Relaxed surfaces of ScCoSi (Pnma)

Miller indices refer to the conventional cell with roughly a = 6.3 Å, b = 3.9 Å, c = 6.8 Å. A slab's termination, or an adsorbate's site, needn't be the most stable one. Unless it was free, the lattice is the bulk crystal's, which may come from another functional.

A (101) slab (8 Co, 8 Sc and 8 Si atoms), relaxed in RPBE:
24
Lattice="4.012 0 0 0 9.4749 0 0 0 22.6097" pbc="T T F"
Sc 1.003 6.388 7.532
Si 1.003 9.221 7.511
Sc 3.009 1.825 7.585
Co 3.009 4.627 8.202
Si 1.003 3.587 8.391
Co 3.009 8.782 8.503
Co 1.003 1.273 9.279
Si 3.009 6.532 9.404
Co 1.003 5.42 10.01
Si 3.009 0.662 10.395
Sc 3.009 3.519 10.436
Sc 1.003 8.208 10.387
Sc 1.003 1.518 12.174
Si 1.003 4.376 12.215
Sc 3.009 6.304 12.223
Co 3.009 9.092 12.6
Si 1.003 7.98 13.206
Co 3.009 3.765 13.33
Co 1.003 5.731 14.107
Si 3.009 1.45 14.218
Co 1.003 0.41 14.407
Sc 1.003 3.213 15.025
Si 3.009 5.292 15.099
Sc 3.009 8.125 15.078
